Relaxed surfaces of P4Ta16C8Se8Cs (P-6m2)

Miller indices refer to the conventional cell with roughly a = 6.7 Å, c = 17.8 Å. A slab's termination, or an adsorbate's site, needn't be the most stable one. Unless it was free, the lattice is the bulk crystal's, which may come from another functional.

A (0001) slab (16 C, 2 Cs, 8 P, 16 Se and 32 Ta atoms), relaxed in r2SCAN:
74
Lattice="6.656 0 0 0 11.5286 0 0 0 34.1035" pbc="T T F"
Cs 0 0.006 8.536
Se 1.681 0.976 11.313
Se 4.975 0.976 11.313
Se 0 3.846 11.293
Se 3.328 3.85 11.294
Se 1.665 6.72 11.293
Se 4.991 6.72 11.293
Se 0 9.582 11.312
Se 3.328 9.606 11.287
Ta 0 1.933 13.076
Ta 3.328 1.943 13.081
Ta 1.667 4.804 13.065
Ta 4.989 4.804 13.065
Ta 0 7.663 13.072
Ta 3.328 7.68 13.063
Ta 1.673 10.56 13.075
Ta 4.983 10.56 13.075
C 0 -0.001 14.187
C 3.328 0.004 14.192
C 1.662 2.887 14.197
C 4.994 2.887 14.197
C 0 5.76 14.196
C 3.328 5.766 14.193
C 1.664 8.641 14.19
C 4.992 8.641 14.19
Ta 1.666 0.961 15.336
Ta 4.99 0.961 15.336
Ta 0 3.846 15.338
Ta 3.328 3.847 15.342
Ta 1.667 6.726 15.342
Ta 4.99 6.726 15.342
Ta 0 9.604 15.336
Ta 3.328 9.604 15.338
P 1.664 10.567 17.049
P 4.992 10.567 17.049
P 0 1.92 17.051
P 3.328 1.92 17.051
P 1.664 4.802 17.055
P 4.992 4.802 17.055
P 0 7.684 17.053
P 3.328 7.684 17.052
Ta 1.661 0.962 18.761
Ta 4.995 0.962 18.761
Ta 0 3.84 18.766
Ta 3.328 3.839 18.768
Ta 1.662 6.725 18.767
Ta 4.994 6.725 18.767
Ta 0 9.612 18.762
Ta 3.328 9.61 18.766
C 0 0.001 19.911
C 1.664 2.877 19.913
C 4.992 2.877 19.913
C 0 5.768 19.911
C 3.328 5.763 19.916
C 1.666 8.652 19.906
C 4.99 8.652 19.906
C 3.328 11.524 19.908
Ta 0 1.916 21.04
Ta 3.328 1.899 21.031
Ta 1.655 4.796 21.028
Ta 5.001 4.796 21.028
Ta 0 7.707 21.022
Ta 3.328 7.697 21.027
Ta 1.661 10.569 21.039
Ta 4.995 10.569 21.039
Se 1.663 0.956 22.81
Se 4.993 0.956 22.81
Se 0 3.841 22.817
Se 3.328 3.818 22.791
Se 1.647 6.74 22.79
Se 5.009 6.74 22.79
Se 0 9.615 22.809
Se 3.328 9.611 22.811
Cs 3.328 5.77 25.568

A (0001) slab with O added as an adsorbate (16 C, 2 Cs, 1 O, 8 P, 16 Se and 32 Ta atoms), relaxed in r2SCAN with the first 41 atoms held:
75
Lattice="6.656 0 0 0 11.5286 0 0 0 34.1035" pbc="T T F"
Cs 0 0.006 7.286
Se 0 3.846 10.043
Se 3.328 3.85 10.044
Se 1.665 6.72 10.043
Se 4.991 6.72 10.043
Se 3.328 9.606 10.037
Se 1.681 0.976 10.063
Se 4.975 0.976 10.063
Se 0 9.582 10.062
Ta 0 1.933 11.826
Ta 3.328 1.943 11.831
Ta 1.667 4.804 11.815
Ta 4.989 4.804 11.815
Ta 0 7.663 11.822
Ta 3.328 7.68 11.813
Ta 1.673 10.56 11.825
Ta 4.983 10.56 11.825
C 0 -0.001 12.937
C 3.328 0.004 12.942
C 1.662 2.887 12.947
C 4.994 2.887 12.947
C 0 5.76 12.946
C 3.328 5.766 12.943
C 1.664 8.641 12.94
C 4.992 8.641 12.94
Ta 1.666 0.961 14.086
Ta 4.99 0.961 14.086
Ta 0 3.846 14.088
Ta 3.328 3.847 14.092
Ta 1.667 6.726 14.092
Ta 4.99 6.726 14.092
Ta 0 9.604 14.086
Ta 3.328 9.604 14.088
P 0 1.92 15.801
P 3.328 1.92 15.801
P 1.664 4.802 15.805
P 4.992 4.802 15.805
P 0 7.684 15.803
P 3.328 7.684 15.802
P 1.664 10.567 15.799
P 4.992 10.567 15.799
Ta 1.67 0.958 17.51
Ta 4.986 0.957 17.509
Ta 3.33 3.834 17.511
Ta 6.655 3.84 17.534
Ta 1.663 6.736 17.518
Ta 4.993 6.736 17.514
Ta 3.33 9.609 17.515
Ta 6.654 9.61 17.516
C 3.328 5.768 18.647
C 1.667 2.873 18.663
C 4.989 2.875 18.664
C 0.001 5.774 18.659
C 1.663 8.646 18.663
C 4.992 8.649 18.659
C 0 11.524 18.656
C 3.327 11.52 18.66
Ta 3.329 1.9 19.775
Ta 6.655 1.877 19.788
Ta 1.687 4.815 19.777
Ta 4.97 4.826 19.776
Ta 3.336 7.694 19.787
Ta 6.646 7.696 19.784
Ta 1.665 10.561 19.791
Ta 4.99 10.564 19.792
Se 3.342 3.821 21.542
Se 6.649 3.847 21.474
Se 1.667 0.957 21.566
Se 4.988 0.955 21.566
Se 1.66 6.741 21.553
Se 4.992 6.729 21.568
Se 3.329 9.609 21.563
Se 6.654 9.61 21.562
O 0.004 3.912 23.174
Cs 2.136 4.918 24.558

A (0001) slab with O added as an adsorbate (16 C, 2 Cs, 1 O, 8 P, 16 Se and 32 Ta atoms), relaxed in r2SCAN with the first 41 atoms held:
75
Lattice="6.656 0 0 0 11.5286 0 0 0 34.1035" pbc="T T F"
Cs 0 0.006 7.286
Se 0 3.846 10.043
Se 3.328 3.85 10.044
Se 1.665 6.72 10.043
Se 4.991 6.72 10.043
Se 3.328 9.606 10.037
Se 1.681 0.976 10.063
Se 4.975 0.976 10.063
Se 0 9.582 10.062
Ta 0 1.933 11.826
Ta 3.328 1.943 11.831
Ta 1.667 4.804 11.815
Ta 4.989 4.804 11.815
Ta 0 7.663 11.822
Ta 3.328 7.68 11.813
Ta 1.673 10.56 11.825
Ta 4.983 10.56 11.825
C 0 -0.001 12.937
C 3.328 0.004 12.942
C 1.662 2.887 12.947
C 4.994 2.887 12.947
C 0 5.76 12.946
C 3.328 5.766 12.943
C 1.664 8.641 12.94
C 4.992 8.641 12.94
Ta 1.666 0.961 14.086
Ta 4.99 0.961 14.086
Ta 0 3.846 14.088
Ta 3.328 3.847 14.092
Ta 1.667 6.726 14.092
Ta 4.99 6.726 14.092
Ta 0 9.604 14.086
Ta 3.328 9.604 14.088
P 0 1.92 15.801
P 3.328 1.92 15.801
P 1.664 4.802 15.805
P 4.992 4.802 15.805
P 0 7.684 15.803
P 3.328 7.684 15.802
P 1.664 10.567 15.799
P 4.992 10.567 15.799
Ta 1.667 0.959 17.51
Ta 4.989 0.959 17.51
Ta 0 3.839 17.531
Ta 3.328 3.831 17.512
Ta 1.661 6.737 17.515
Ta 4.995 6.737 17.515
Ta 0 9.611 17.516
Ta 3.328 9.608 17.516
C 3.328 5.763 18.65
C 0 0.005 18.663
C 1.666 2.874 18.665
C 4.99 2.874 18.665
C 0 5.777 18.655
C 1.663 8.647 18.66
C 4.993 8.647 18.66
C 3.328 11.514 18.656
Ta 0 1.89 19.799
Ta 3.328 1.89 19.77
Ta 1.673 4.816 19.775
Ta 4.983 4.816 19.775
Ta 0 7.698 19.783
Ta 3.328 7.694 19.784
Ta 1.664 10.561 19.791
Ta 4.992 10.561 19.791
Se 3.328 3.801 21.516
Se 0 3.875 21.515
Se 1.668 0.954 21.567
Se 4.988 0.954 21.567
Se 1.66 6.733 21.558
Se 4.996 6.733 21.558
Se 0 9.61 21.563
Se 3.328 9.608 21.562
O 0 4.075 23.202
Cs 3.328 5.259 24.448

A (0001) slab (16 C, 2 Cs, 8 P, 16 Se and 32 Ta atoms), relaxed in r2SCAN with the first 41 atoms held:
74
Lattice="6.656 0 0 0 11.5286 0 0 0 34.1035" pbc="T T F"
Cs 0 0.006 7.286
Se 0 3.846 10.043
Se 3.328 3.85 10.044
Se 1.665 6.72 10.043
Se 4.991 6.72 10.043
Se 3.328 9.606 10.037
Se 1.681 0.976 10.063
Se 4.975 0.976 10.063
Se 0 9.582 10.062
Ta 0 1.933 11.826
Ta 3.328 1.943 11.831
Ta 1.667 4.804 11.815
Ta 4.989 4.804 11.815
Ta 0 7.663 11.822
Ta 3.328 7.68 11.813
Ta 1.673 10.56 11.825
Ta 4.983 10.56 11.825
C 0 -0.001 12.937
C 3.328 0.004 12.942
C 1.662 2.887 12.947
C 4.994 2.887 12.947
C 0 5.76 12.946
C 3.328 5.766 12.943
C 1.664 8.641 12.94
C 4.992 8.641 12.94
Ta 1.666 0.961 14.086
Ta 4.99 0.961 14.086
Ta 0 3.846 14.088
Ta 3.328 3.847 14.092
Ta 1.667 6.726 14.092
Ta 4.99 6.726 14.092
Ta 0 9.604 14.086
Ta 3.328 9.604 14.088
P 0 1.92 15.801
P 3.328 1.92 15.801
P 1.664 4.802 15.805
P 4.992 4.802 15.805
P 0 7.684 15.803
P 3.328 7.684 15.802
P 1.664 10.567 15.799
P 4.992 10.567 15.799
Ta 1.663 0.959 17.513
Ta 4.992 0.958 17.512
Ta 0 3.842 17.519
Ta 3.328 3.84 17.52
Ta 1.662 6.727 17.523
Ta 4.994 6.728 17.518
Ta 3.33 9.611 17.516
Ta 6.654 9.611 17.516
C 1.664 2.876 18.662
C 4.992 2.879 18.663
C 0.002 5.766 18.66
C 3.326 5.765 18.661
C 1.664 8.645 18.662
C 4.992 8.65 18.656
C 0.001 11.523 18.658
C 3.327 11.522 18.658
Ta 3.328 1.9 19.779
Ta 6.655 1.901 19.779
Ta 1.662 4.8 19.778
Ta 4.993 4.816 19.772
Ta 3.341 7.695 19.782
Ta 6.643 7.695 19.784
Ta 1.663 10.562 19.789
Ta 4.992 10.566 19.789
Se 3.345 3.831 21.543
Se 6.638 3.83 21.543
Se 1.664 6.75 21.544
Se 1.664 0.958 21.561
Se 4.992 0.954 21.559
Se 4.992 6.727 21.566
Se 3.33 9.61 21.56
Se 6.654 9.611 21.56
Cs 1.656 4.805 24.322
